Relaxed surfaces of TlTe4Hf4Si12Nb8Sb8 (Cm)

Miller indices refer to the conventional cell with roughly a = 7.3 Å, b = 7.3 Å, c = 28.4 Å, beta = 93.7°. A slab's termination, or an adsorbate's site, needn't be the most stable one. Unless it was free, the lattice is the bulk crystal's, which may come from another functional.

A (001) slab (4 Hf, 8 Nb, 8 Sb, 12 Si, 4 Te and 1 Tl atoms), relaxed in r2SCAN+rVV10 with the first 24 atoms held:
37
Lattice="5.1555 0 0 0.0022 5.1555 0 0 0 40.7144" pbc="T T F"
Nb 0 0 12.961
Nb 2.58 2.579 12.961
Sb 2.578 0.001 14.147
Sb 0.002 2.578 14.147
Sb 0.001 0.001 16.038
Sb 2.58 2.579 16.038
Nb 2.578 0.001 17.226
Nb 0.002 2.578 17.226
Si 1.29 1.29 19.188
Si 3.868 1.29 19.188
Si 1.291 3.867 19.188
Si 3.869 3.867 19.188
Nb 2.58 2.578 21.15
Nb 0.001 0.001 21.15
Sb 2.578 0.001 22.337
Sb 0.002 2.578 22.337
Sb 0.001 0.001 24.229
Sb 2.58 2.579 24.23
Nb 2.579 0.001 25.416
Nb 0.002 2.579 25.416
Si 1.291 1.291 27.395
Si 3.867 1.29 27.395
Si 1.292 3.867 27.395
Si 3.868 3.866 27.395
Te 2.577 2.576 7.493
Te 5.156 5.154 7.493
Hf 5.155 2.576 8.906
Hf 2.579 5.154 8.906
Si 1.289 1.289 10.98
Si 3.866 1.287 10.979
Si 1.289 3.866 10.979
Si 3.867 3.866 10.98
Hf 0.001 0.001 29.423
Hf 2.58 2.578 29.46
Te 2.579 0.001 30.886
Te 0.002 2.579 30.886
Tl 0.001 0.001 32.981

A (11-2) slab (12 Hf, 24 Nb, 24 Sb, 36 Si, 12 Te and 3 Tl atoms), relaxed in r2SCAN+rVV10 with the first 37 atoms held:
111
Lattice="5.1555 0 0 -1.2867 29.9059 0 0 0 28.5869" pbc="T T F"
Nb 3.869 13.952 12.428
Nb 1.292 22.538 12.415
Hf 1.282 5.265 12.48
Sb 1.291 12.819 12.786
Sb 3.87 21.406 12.774
Te 3.855 3.897 12.892
Si 0.004 24.813 13.048
Si 2.581 24.813 13.048
Si 0.001 7.611 13.082
Si 2.579 7.609 13.083
Si 0.002 16.21 13.065
Si 2.58 16.21 13.065
Te 3.871 28.525 13.225
Sb 1.292 19.602 13.344
Sb 3.869 11.015 13.356
Nb 1.291 9.885 13.715
Nb 3.87 18.47 13.702
Hf 1.293 27.172 13.653
Hf 3.876 6.038 14.924
Nb 1.292 14.729 14.886
Nb 3.871 23.315 14.873
Tl 0.001 1.621 14.977
Sb 3.869 13.596 15.244
Sb 1.293 22.184 15.231
Te 1.303 4.682 15.373
Si 0.002 8.386 15.54
Si 2.58 8.384 15.541
Si 0.003 16.988 15.523
Si 2.581 16.988 15.523
Si 0.005 25.59 15.504
Si 2.581 25.59 15.504
Te 1.294 29.303 15.683
Sb 1.291 11.793 15.815
Sb 3.871 20.379 15.802
Hf 3.872 27.917 16.121
Nb 3.869 10.662 16.171
Nb 1.293 19.248 16.16
Te 3.897 2.887 7.284
Sb 1.294 11.478 7.618
Sb 3.868 20.018 7.584
Nb 3.871 12.532 7.702
Nb 1.29 21.038 7.7
Hf 1.313 3.932 7.854
Te 3.858 26.761 8.124
Si 0.014 6.236 8.23
Si 2.596 6.24 8.229
Si -0.018 14.698 8.208
Si 2.602 14.698 8.208
Si 0.018 23.202 8.178
Si 2.56 23.201 8.18
Sb 3.876 9.425 8.286
Sb 1.291 17.943 8.287
Nb 3.869 16.948 8.842
Hf 1.286 25.568 8.793
Nb 1.299 8.435 8.886
Tl 3.563 29.818 9.395
Hf 3.884 4.541 9.998
Nb 1.292 13.198 10.018
Nb 3.867 21.734 10.01
Sb 3.87 11.997 10.334
Sb 1.29 20.554 10.34
Te 1.315 3.021 10.459
Si 0.019 6.884 10.635
Si 2.573 6.88 10.637
Si -0.008 15.449 10.61
Si 2.591 15.449 10.61
Si 0.007 24.004 10.585
Si 2.566 24.002 10.583
Te 1.267 27.744 10.739
Sb 3.869 18.864 10.838
Sb 1.293 10.319 10.879
Hf 3.856 26.369 11.146
Nb 1.291 17.701 11.233
Nb 3.87 9.134 11.261
Nb 1.29 24.061 17.327
Hf 1.304 6.83 17.445
Nb 3.87 15.497 17.355
Sb 1.292 14.334 17.75
Sb 3.868 22.877 17.709
Te 3.894 5.445 17.844
Si -0.002 9.195 18.002
Si 2.596 9.196 18.004
Si 0.014 17.749 17.977
Si 2.57 17.749 17.978
Si -0.014 26.307 17.957
Si 2.585 26.311 17.956
Te 5.13 0.245 18.164
Sb 3.871 12.643 18.248
Sb 1.291 21.2 18.254
Nb 1.294 11.463 18.578
Nb 3.869 19.999 18.571
Hf 1.275 28.652 18.591
Tl 1.588 3.404 19.228
Nb 1.292 16.249 19.746
Nb 3.861 24.756 19.703
Hf 3.876 7.629 19.791
Sb 3.87 15.254 20.301
Sb 1.284 23.766 20.299
Si -0.011 9.994 20.411
Si 2.601 9.995 20.409
Si 0.023 18.498 20.38
Si 2.559 18.498 20.38
Si 2.563 26.949 20.367
Si -0.009 26.953 20.365
Te 1.304 6.441 20.47
Hf 3.845 29.243 20.774
Nb 3.872 12.158 20.887
Nb 1.29 20.664 20.887
Sb 1.294 13.176 21.006
Sb 3.868 21.717 20.973
Te 2.549 0.392 21.319

A (001) slab (8 Hf, 16 Nb, 16 Sb, 24 Si, 8 Te and 2 Tl atoms), relaxed in r2SCAN+rVV10 with the first 60 atoms held:
74
Lattice="5.1555 0 0 -0.0045 10.311 0 0 0 43.5131" pbc="T T F"
Hf 1.28 1.282 11.727
Hf 3.871 3.875 11.727
Hf 1.278 6.438 11.727
Hf 3.869 9.031 11.727
Si 2.577 0.001 13.78
Si 5.154 0.001 13.782
Si 2.576 2.579 13.777
Si 5.153 2.579 13.78
Si 2.574 5.156 13.78
Si 5.152 5.156 13.782
Si 2.573 7.734 13.777
Si 5.151 7.734 13.78
Nb 3.864 1.291 15.759
Nb 1.287 3.867 15.759
Nb 3.862 6.446 15.759
Nb 1.285 9.022 15.759
Sb 1.287 1.289 16.946
Sb 3.864 3.868 16.946
Sb 1.285 6.445 16.946
Sb 3.862 9.024 16.946
Sb 3.865 1.29 18.837
Sb 1.286 3.867 18.837
Sb 3.863 6.445 18.837
Sb 1.284 9.023 18.837
Nb 1.287 1.29 20.025
Nb 3.864 3.868 20.025
Nb 1.285 6.445 20.025
Nb 3.862 9.023 20.025
Si 2.577 0.001 21.986
Si 5.154 0.001 21.986
Si 2.576 2.579 21.986
Si 5.153 2.579 21.986
Si 2.575 5.156 21.986
Si 5.152 5.157 21.986
Si 2.573 7.734 21.986
Si 5.151 7.734 21.986
Nb 3.865 1.29 23.949
Nb 1.286 3.868 23.949
Nb 3.863 6.445 23.949
Nb 1.284 9.023 23.949
Sb 1.287 1.29 25.135
Sb 3.864 3.868 25.135
Sb 1.285 6.445 25.135
Sb 3.862 9.023 25.135
Sb 3.865 1.29 27.027
Sb 1.286 3.868 27.029
Sb 3.863 6.445 27.027
Sb 1.284 9.023 27.029
Nb 1.287 1.29 28.215
Nb 3.864 3.868 28.215
Nb 1.285 6.445 28.215
Nb 3.862 9.023 28.215
Si 0 0 30.194
Si 2.576 0 30.194
Si -0.001 2.579 30.194
Si 2.575 2.58 30.194
Si -0.002 5.155 30.194
Si 2.574 5.156 30.194
Si -0.004 7.735 30.194
Si 2.572 7.735 30.194
Tl 3.862 9.023 8.144
Te 3.86 1.28 10.286
Te 1.29 3.863 10.297
Te 3.858 6.463 10.288
Te 1.287 9.018 10.29
Hf 3.863 6.445 32.221
Hf 3.865 1.29 32.251
Hf 1.286 3.865 32.259
Hf 1.284 9.026 32.259
Te 1.287 1.29 33.686
Te 3.864 3.885 33.686
Te 1.285 6.445 33.677
Te 3.862 9.006 33.686
Tl 3.863 6.445 35.818

A (111) slab (12 Hf, 24 Nb, 24 Sb, 36 Si, 12 Te and 3 Tl atoms), relaxed in r2SCAN+rVV10 with the first 45 atoms held:
111
Lattice="5.1555 0 0 -1.2934 29.2326 0 0 0 29.8977" pbc="T T F"
Hf 1.286 25.072 11.847
Te 1.301 2.511 12.045
Te 3.864 26.456 12.16
Hf 3.874 3.908 12.341
Nb 3.865 16.396 12.529
Si -0.001 22.772 12.648
Si 2.575 22.772 12.648
Sb 1.287 17.554 12.79
Nb 1.289 7.84 13.238
Sb 3.865 19.399 13.208
Si -0.001 14.198 13.353
Si 2.577 14.198 13.353
Sb 3.867 8.997 13.498
Nb 1.287 20.558 13.469
Sb 1.289 10.842 13.916
Si 0 5.625 14.058
Si 2.578 5.623 14.057
Nb 3.866 12.001 14.178
Hf 3.865 24.47 14.354
Te 3.855 1.948 14.535
Te 1.287 25.887 14.674
Hf 1.282 3.337 14.869
Nb 1.288 15.828 15.043
Si 0 22.203 15.164
Si 2.576 22.203 15.164
Tl 3.863 28.164 15.187
Sb 3.866 16.985 15.305
Sb 1.289 18.832 15.722
Nb 3.866 7.272 15.751
Si 0 13.63 15.867
Si 2.578 13.63 15.867
Sb 1.289 8.429 16.013
Nb 3.866 19.989 15.984
Sb 3.867 10.273 16.43
Si 0.001 5.059 16.572
Si 2.579 5.057 16.572
Nb 1.29 11.432 16.692
Hf 1.289 23.935 16.876
Te 1.303 1.374 17.073
Te 3.866 25.319 17.188
Hf 3.876 2.772 17.369
Nb 3.867 15.259 17.557
Si 0.001 21.635 17.676
Si 2.577 21.635 17.676
Sb 1.29 16.417 17.819
Sb 1.287 18.413 7.51
Nb 3.865 17.369 7.716
Si -0.003 23.737 7.799
Si 2.573 23.735 7.799
Sb 3.862 20.903 7.89
Sb 3.867 9.941 8.225
Nb 1.289 8.914 8.415
Si -0.032 15.262 8.382
Si 2.608 15.262 8.382
Nb 1.285 21.642 8.544
Sb 1.288 12.059 8.742
Si 0.02 6.799 9.079
Si 2.562 6.802 9.08
Nb 3.866 13.082 9.217
Te 3.868 3.251 9.358
Hf 3.861 25.496 9.354
Te 1.284 26.871 9.374
Hf 1.292 4.49 9.904
Nb 1.288 16.918 10.061
Si 0.004 23.276 10.201
Si 2.567 23.275 10.201
Sb 3.865 18.171 10.263
Sb 1.287 19.868 10.647
Nb 3.868 8.424 10.777
Si -0.012 14.741 10.844
Si 2.588 14.741 10.844
Nb 3.865 21.091 10.949
Tl 3.69 0.311 11.046
Sb 1.29 9.631 11.001
Sb 3.867 11.355 11.367
Si 0.012 6.216 11.544
Si 2.57 6.216 11.544
Nb 1.288 12.551 11.655
Sb 3.868 18.171 18.236
Nb 1.289 6.726 18.262
Si 0.01 13.07 18.376
Si 2.569 13.07 18.376
Nb 1.291 19.401 18.442
Sb 3.867 7.936 18.544
Sb 1.289 9.656 18.942
Si -0.013 4.533 19.071
Si 2.588 4.53 19.07
Nb 3.867 10.88 19.158
Hf 3.873 23.351 19.393
Te 3.858 0.676 19.563
Te 1.303 24.889 19.741
Hf 1.282 2.248 19.9
Nb 1.29 14.717 20.006
Si 0.02 21.002 20.154
Si 2.565 21.003 20.153
Sb 3.867 15.72 20.511
Nb 3.863 6.222 20.687
Si 0.022 12.529 20.834
Si 2.557 12.529 20.834
Nb 3.868 18.888 20.825
Sb 1.291 17.799 20.945
Tl -1.134 26.895 21.105
Sb 1.286 7.258 21.2
Si -0.009 4.08 21.522
Si 2.572 4.083 21.524
Nb 1.288 10.412 21.519
Hf 1.293 22.804 21.598
Sb 3.866 9.379 21.701
Hf 3.855 1.814 22.08
Te 3.874 23.644 22.511
Te 1.271 0.801 22.736

A (112) slab (12 Hf, 24 Nb, 24 Sb, 36 Si, 12 Te and 3 Tl atoms), relaxed in r2SCAN+rVV10 with the first 47 atoms held:
111
Lattice="5.1555 0 0 -1.2956 30.783 0 0 0 29.2457" pbc="T T F"
Sb 3.861 22.524 11.748
Si -0.006 25.943 11.746
Si 2.57 25.943 11.746
Te 3.859 29.657 11.867
Nb 1.283 23.624 12.195
Nb 3.862 10.144 12.275
Te 1.298 4.11 12.617
Si -0.003 7.827 12.725
Si 2.574 7.825 12.724
Sb 1.285 11.243 12.723
Nb 1.284 18.701 12.975
Hf 3.871 5.44 13.137
Sb 3.863 12.995 13.436
Si -0.004 16.398 13.429
Si 2.573 16.398 13.429
Sb 3.862 19.8 13.422
Hf 3.86 27.34 13.707
Nb 1.285 14.095 13.884
Sb 1.284 21.554 14.136
Si -0.004 24.971 14.136
Si 2.572 24.971 14.135
Te 1.283 28.686 14.255
Nb 3.862 22.653 14.583
Nb 1.287 9.172 14.665
Te 3.853 3.148 14.982
Tl -0.001 0.065 15.132
Si -0.002 6.853 15.112
Si 2.576 6.851 15.111
Sb 3.864 10.271 15.11
Nb 3.863 17.729 15.362
Hf 1.28 4.463 15.539
Sb 1.286 12.023 15.824
Si -0.003 15.426 15.817
Si 2.575 15.426 15.817
Sb 1.285 18.829 15.81
Hf 1.284 26.4 16.107
Nb 3.864 13.124 16.271
Sb 3.863 20.581 16.523
Si -0.004 24 16.522
Si 2.572 24 16.521
Te 3.862 27.714 16.642
Nb 1.285 21.681 16.97
Nb 3.864 8.201 17.051
Te 1.301 2.167 17.392
Si -0.001 5.884 17.5
Si 2.577 5.882 17.499
Sb 1.287 9.3 17.499
Te 1.288 6.226 7.703
Nb 3.863 12.011 7.696
Sb 1.286 13.034 7.656
Si -0.021 9.814 8
Si 2.593 9.814 8
Hf 3.865 7.405 8.429
Nb 1.283 20.512 8.387
Sb 3.861 21.573 8.389
Sb 3.862 15.061 8.526
Si 0.017 18.311 8.715
Si 2.55 18.311 8.715
Te 1.285 30.121 8.663
Tl 1.312 3.147 9.093
Nb 1.284 16.012 9.161
Sb 1.283 23.569 9.214
Hf 3.862 29.067 9.168
Si 0 26.749 9.384
Si 2.566 26.749 9.386
Nb 1.285 11.135 9.941
Nb 3.861 24.516 9.884
Te 3.864 5.096 10.207
Si -0.013 8.828 10.336
Si 2.585 8.829 10.336
Sb 3.863 12.288 10.365
Nb 3.861 19.666 10.638
Hf 1.287 6.429 10.725
Sb 1.285 13.936 10.994
Si 0.005 17.364 11.044
Si 2.564 17.364 11.044
Sb 1.284 20.842 11.054
Hf 1.282 28.307 11.297
Nb 3.862 15.064 11.482
Nb 1.286 16.76 17.764
Hf 3.873 3.529 17.952
Sb 3.864 10.983 18.192
Si -0.012 14.46 18.202
Si 2.584 14.46 18.202
Sb 3.863 17.887 18.251
Hf 3.863 25.388 18.532
Nb 1.286 12.158 18.608
Sb 1.285 19.535 18.881
Si 0.007 22.993 18.913
Si 2.563 22.993 18.913
Te 1.287 26.732 19.045
Nb 3.863 20.686 19.305
Nb 1.289 7.311 19.364
Si -0.005 5.079 19.862
Si 2.582 5.077 19.862
Sb 3.866 8.257 20.034
Hf 1.288 2.762 20.093
Nb 3.864 15.812 20.085
Tl 3.85 28.64 20.225
Si -0.025 13.513 20.531
Si 2.597 13.513 20.531
Te 3.865 1.704 20.586
Sb 1.286 16.762 20.719
Hf 1.284 24.413 20.819
Sb 1.287 10.251 20.856
Nb 3.864 11.312 20.86
Si 0.013 22.005 21.249
Si 2.556 22.005 21.249
Sb 3.863 18.787 21.589
Nb 1.285 19.809 21.55
Te 3.861 25.583 21.559

A (11-1) slab (12 Hf, 24 Nb, 24 Sb, 36 Si, 12 Te and 3 Tl atoms), relaxed in r2SCAN+rVV10 with the first 48 atoms held:
111
Lattice="5.1555 0 0 -1.2889 28.7738 0 0 0 30.2236" pbc="T T F"
Sb 3.867 11.822 11.755
Sb 1.289 9.948 12.009
Nb 3.866 8.773 12.167
Te 3.868 26.877 12.315
Hf 1.291 25.471 12.506
Si 0.001 15.117 12.609
Si 2.579 15.116 12.609
Hf 1.282 4.778 12.717
Te 3.855 3.36 12.89
Nb 3.868 21.462 13.049
Sb 1.291 20.286 13.209
Sb 3.868 18.41 13.463
Nb 1.291 17.234 13.622
Si 0.001 6.987 13.711
Si 2.579 6.984 13.711
Nb 3.869 13.346 14.149
Si 0.003 23.596 14.06
Si 2.579 23.596 14.06
Sb 1.291 12.169 14.309
Tl 0.001 0.761 14.555
Sb 3.869 10.294 14.563
Nb 1.291 9.119 14.723
Te 1.292 27.223 14.87
Hf 3.869 25.783 15.065
Si 0.002 15.463 15.163
Si 2.58 15.463 15.163
Hf 3.876 5.122 15.257
Te 1.303 3.709 15.468
Nb 1.292 21.808 15.604
Sb 3.87 20.631 15.763
Sb 1.292 18.756 16.017
Nb 3.87 17.58 16.177
Si 0.002 7.331 16.265
Si 2.58 7.328 16.266
Si 0.004 23.942 16.616
Si 2.581 23.942 16.616
Nb 1.292 13.692 16.704
Sb 3.869 12.515 16.863
Sb 1.291 10.641 17.118
Nb 3.869 9.465 17.276
Te 3.871 27.569 17.424
Hf 1.293 26.163 17.615
Si 0.003 15.809 17.718
Si 2.581 15.809 17.718
Hf 1.284 5.47 17.826
Te 3.857 4.053 17.998
Nb 3.871 22.154 18.158
Sb 1.293 20.979 18.318
Te 3.87 3.166 7.301
Si -0.002 14.475 7.7
Si 2.581 14.475 7.701
Hf 1.295 4.182 7.949
Sb 1.288 19.828 7.873
Sb 3.867 17.565 8.169
Nb 3.866 20.804 8.161
Nb 1.29 16.518 8.593
Si 0.007 6.403 8.689
Si 2.576 6.405 8.688
Sb 1.29 11.627 8.984
Si -0.027 22.857 8.993
Si 2.601 22.855 8.995
Nb 3.868 12.739 9.114
Sb 3.868 9.516 9.301
Te 1.281 26.335 9.54
Nb 1.29 8.449 9.715
Tl 3.763 0.542 9.985
Hf 3.861 25.062 10.011
Si 0.005 14.795 10.134
Si 2.574 14.796 10.134
Hf 3.867 4.461 10.156
Te 1.292 2.898 10.396
Nb 1.289 21.097 10.548
Sb 3.867 19.868 10.666
Sb 1.29 18.117 10.861
Nb 3.868 16.912 11.08
Si 0.008 6.658 11.173
Si 2.569 6.656 11.174
Si -0.008 23.227 11.505
Si 2.585 23.225 11.506
Nb 1.29 12.987 11.613
Sb 3.87 19.173 18.598
Nb 1.292 17.949 18.693
Si -0.006 7.711 18.824
Si 2.588 7.709 18.824
Nb 3.87 14.019 19.223
Si 0.013 24.259 19.158
Si 2.571 24.259 19.158
Sb 1.292 12.812 19.452
Sb 3.87 11.072 19.631
Nb 1.292 9.85 19.783
Te 1.292 27.995 19.973
Tl 0.11 1.683 20.099
Si 0.008 16.155 20.248
Si 2.577 16.155 20.248
Hf 3.871 26.446 20.178
Hf 3.872 5.882 20.31
Nb 1.292 22.439 20.624
Te 1.293 4.611 20.786
Sb 3.87 21.352 21.045
Nb 3.87 18.21 21.132
Si -0.016 8.101 21.338
Si 2.601 8.1 21.342
Sb 1.292 19.331 21.319
Nb 1.292 14.394 21.63
Si 0.002 24.49 21.642
Si 2.58 24.491 21.639
Nb 3.87 10.177 22.15
Sb 3.87 13.366 22.111
Hf 1.288 26.699 22.412
Sb 1.293 11.123 22.454
Te 3.868 27.67 23.079

A (023) slab (16 Hf, 32 Nb, 32 Sb, 48 Si, 16 Te and 4 Tl atoms), relaxed in r2SCAN+rVV10 with the first 62 atoms held:
148
Lattice="7.2925 0 0 1.8207 30.5376 0 0 0 28.7482" pbc="T T F"
Sb 3.645 10.842 11.718
Sb 7.291 10.842 11.717
Si 3.645 16.201 11.821
Si 7.291 16.201 11.821
Hf 1.821 27.067 12.084
Hf 5.468 27.099 12.096
Si 3.645 7.236 12.286
Si 7.291 7.231 12.285
Nb 3.645 22.669 12.349
Nb 7.291 22.669 12.349
Nb 1.822 18.033 12.523
Nb 5.468 18.033 12.523
Nb 3.645 13.717 12.82
Nb 7.291 13.717 12.82
Nb 1.821 9.082 12.994
Nb 5.469 9.082 12.994
Si 1.822 24.516 13.059
Si 5.468 24.517 13.057
Hf 3.645 4.668 13.242
Hf 7.291 4.66 13.262
Tl 7.291 0.065 13.44
Si 1.822 15.548 13.522
Si 5.468 15.549 13.522
Sb 1.822 20.909 13.626
Sb 5.468 20.908 13.626
Si 1.822 6.581 13.987
Si 5.468 6.581 13.987
Sb 1.822 11.955 14.096
Sb 5.468 11.955 14.096
Te 3.645 27.771 14.306
Te 7.291 27.771 14.306
Te 1.839 2.678 14.442
Te 5.451 2.678 14.442
Sb 3.645 18.489 14.65
Sb 7.291 18.489 14.65
Si 3.643 23.864 14.759
Si 7.293 23.864 14.759
Sb 3.645 9.537 15.12
Sb 7.291 9.537 15.121
Si 3.645 14.896 15.224
Si 7.291 14.896 15.224
Hf 1.822 25.794 15.499
Hf 5.468 25.762 15.487
Si 3.645 5.926 15.688
Si 7.291 5.931 15.689
Nb 3.645 21.364 15.752
Nb 7.291 21.364 15.752
Nb 1.822 16.728 15.926
Nb 5.468 16.728 15.926
Nb 3.645 12.412 16.223
Nb 7.291 12.412 16.223
Nb 1.823 7.777 16.397
Nb 5.467 7.777 16.397
Si 1.822 23.212 16.46
Si 5.468 23.211 16.462
Hf 7.291 3.363 16.645
Hf 3.645 3.355 16.665
Tl 5.466 29.298 16.843
Si 1.822 14.244 16.925
Si 5.468 14.243 16.925
Sb 1.822 19.603 17.029
Sb 5.468 19.604 17.029
Te 7.259 29.895 7.111
Sb 3.638 21.196 7.748
Sb 7.295 21.197 7.757
Si 3.616 26.311 7.992
Si 7.288 26.221 8.058
Sb 3.646 12.258 8.233
Sb 7.291 12.26 8.235
Si 3.645 17.442 8.539
Si 7.291 17.44 8.54
Hf 5.577 28.174 8.687
Hf 8.965 28.232 8.725
Si 3.646 8.493 8.973
Si 7.294 8.494 8.974
Nb 3.608 23.944 9.034
Nb 7.323 23.888 9.08
Nb 1.823 19.327 9.162
Nb 5.466 19.333 9.158
Tl 4.034 1.179 9.475
Nb 3.648 15.022 9.488
Nb 7.288 15.022 9.488
Nb 1.823 10.4 9.628
Nb 5.468 10.397 9.627
Si 1.812 25.745 9.657
Si 5.466 25.712 9.656
Hf 3.643 6.014 9.999
Hf 7.304 6.018 9.991
Si 1.822 16.824 10.112
Si 5.467 16.827 10.112
Sb 5.453 22.138 10.143
Sb 1.835 22.109 10.167
Si 1.825 7.935 10.574
Si 5.471 7.931 10.572
Sb 1.822 13.213 10.607
Sb 5.468 13.21 10.608
Te 3.64 29.139 10.653
Te 1.823 3.942 10.875
Te 5.483 3.963 10.883
Te 7.275 29.055 10.902
Sb 3.648 19.786 11.241
Sb 7.288 19.791 11.24
Si 3.642 25.14 11.363
Si 7.289 25.131 11.376
Si 1.825 5.305 17.386
Si 5.464 5.306 17.381
Sb 1.818 10.658 17.509
Sb 5.471 10.659 17.509
Te 3.645 26.489 17.642
Te 5.484 1.449 17.91
Te 7.284 26.433 17.942
Te 1.799 1.39 18.015
Sb 3.645 17.223 18.138
Sb 7.291 17.225 18.144
Si 3.642 22.515 18.136
Si 7.286 22.544 18.232
Sb 3.648 8.333 18.586
Sb 7.288 8.302 18.609
Si 3.645 13.614 18.635
Si 7.291 13.611 18.635
Hf 1.925 24.462 18.908
Hf 5.346 24.476 18.91
Si 3.648 4.666 19.107
Si 7.285 4.704 19.107
Nb 3.645 20.037 19.097
Nb 7.289 20.042 19.106
Nb 1.821 15.414 19.26
Nb 5.469 15.413 19.262
Nb 3.644 11.112 19.59
Nb 7.292 11.105 19.594
Nb 1.858 6.516 19.687
Nb 5.431 6.508 19.699
Si 1.832 21.868 19.738
Si 5.449 21.873 19.739
Hf 3.667 2.101 20.142
Hf 7.285 2.156 20.199
Si 1.822 13.001 20.211
Si 5.468 12.997 20.212
Sb 1.826 18.164 20.524
Sb 5.462 18.164 20.523
Tl 2.502 28.889 20.455
Si 1.826 4.216 20.718
Si 5.458 4.183 20.743
Sb 5.463 9.246 21.001
Sb 1.827 9.251 21.002
Te 3.617 25.009 21.099
Te 5.486 0.283 21.405
Te 1.846 0.887 21.973

A (11-1) slab (12 Hf, 24 Nb, 24 Sb, 36 Si, 12 Te and 3 Tl atoms), relaxed in r2SCAN+rVV10 with the first 48 atoms held:
111
Lattice="5.1555 0 0 -1.2889 28.7738 0 0 0 30.218" pbc="T T F"
Sb 1.289 9.948 11.901
Nb 3.866 8.773 12.059
Te 3.868 26.877 12.207
Hf 1.291 25.471 12.398
Si 0.001 15.117 12.5
Si 2.579 15.116 12.5
Hf 1.282 4.778 12.609
Te 3.855 3.36 12.781
Nb 3.868 21.462 12.941
Sb 1.291 20.286 13.1
Sb 3.868 18.41 13.355
Nb 1.291 17.234 13.514
Si 0.001 6.987 13.602
Si 2.579 6.984 13.603
Nb 3.869 13.346 14.041
Si 0.003 23.596 13.952
Si 2.579 23.596 13.951
Sb 1.291 12.169 14.201
Tl 0.001 0.761 14.446
Sb 3.869 10.294 14.454
Nb 1.291 9.119 14.615
Te 1.292 27.223 14.761
Hf 3.869 25.783 14.956
Hf 3.876 5.122 15.148
Si 0.002 15.463 15.055
Si 2.58 15.463 15.055
Te 1.303 3.709 15.36
Nb 1.292 21.808 15.495
Sb 3.87 20.631 15.655
Sb 1.292 18.756 15.909
Nb 3.87 17.58 16.068
Si 0.002 7.331 16.157
Si 2.58 7.328 16.157
Si 0.004 23.942 16.508
Si 2.581 23.942 16.508
Nb 1.292 13.692 16.596
Sb 3.869 12.515 16.755
Sb 1.291 10.641 17.009
Nb 3.869 9.465 17.168
Te 3.871 27.569 17.316
Hf 1.293 26.163 17.506
Si 0.003 15.809 17.609
Si 2.581 15.809 17.609
Hf 1.284 5.47 17.718
Te 3.857 4.053 17.89
Nb 3.871 22.154 18.05
Sb 1.293 20.979 18.209
Sb 3.871 19.103 18.463
Te 3.869 3.215 7.161
Hf 1.295 4.215 7.819
Sb 1.288 19.794 7.769
Sb 3.867 17.564 8.107
Nb 3.866 20.747 8.065
Si 0.005 6.429 8.577
Si 2.576 6.431 8.575
Nb 1.29 16.534 8.589
Sb 1.29 11.594 8.899
Si -0.021 22.825 8.875
Si 2.595 22.824 8.877
Nb 3.868 12.716 9.086
Sb 3.868 9.574 9.172
Te 1.282 26.319 9.429
Nb 1.29 8.486 9.592
Tl 3.766 0.516 9.921
Hf 3.861 25.039 9.896
Hf 3.867 4.479 10.04
Si 0.005 14.771 9.97
Si 2.575 14.771 9.97
Te 1.29 2.927 10.263
Nb 1.289 21.079 10.436
Sb 3.867 19.856 10.587
Sb 1.29 18.116 10.768
Nb 3.868 16.908 10.995
Si 0.009 6.669 11.06
Si 2.569 6.668 11.06
Si -0.008 23.221 11.393
Si 2.586 23.219 11.394
Nb 1.29 12.977 11.525
Sb 3.868 11.754 11.62
Nb 1.293 17.939 18.605
Si -0.005 7.706 18.712
Si 2.587 7.704 18.712
Si 0.012 24.271 19.045
Si 2.572 24.271 19.045
Nb 3.87 14.014 19.138
Sb 1.292 12.81 19.358
Sb 3.87 11.06 19.553
Nb 1.292 9.832 19.671
Te 1.289 28.021 19.839
Tl 0.104 1.655 20.05
Si 0.008 16.131 20.084
Si 2.577 16.131 20.084
Hf 3.87 26.465 20.061
Hf 3.873 5.859 20.194
Nb 1.292 22.477 20.502
Te 1.295 4.596 20.675
Sb 3.869 21.41 20.917
Nb 3.87 18.188 21.104
Si -0.021 8.069 21.22
Si 2.607 8.067 21.224
Sb 1.292 19.301 21.231
Si 0.003 24.519 21.529
Si 2.578 24.52 21.527
Nb 1.292 14.41 21.626
Nb 3.87 10.119 22.056
Sb 3.87 13.368 22.051
Sb 1.292 11.093 22.348
Hf 1.286 26.735 22.284
Si 0.001 16.452 22.518
Si 2.584 16.452 22.518
Te 3.866 27.738 22.93
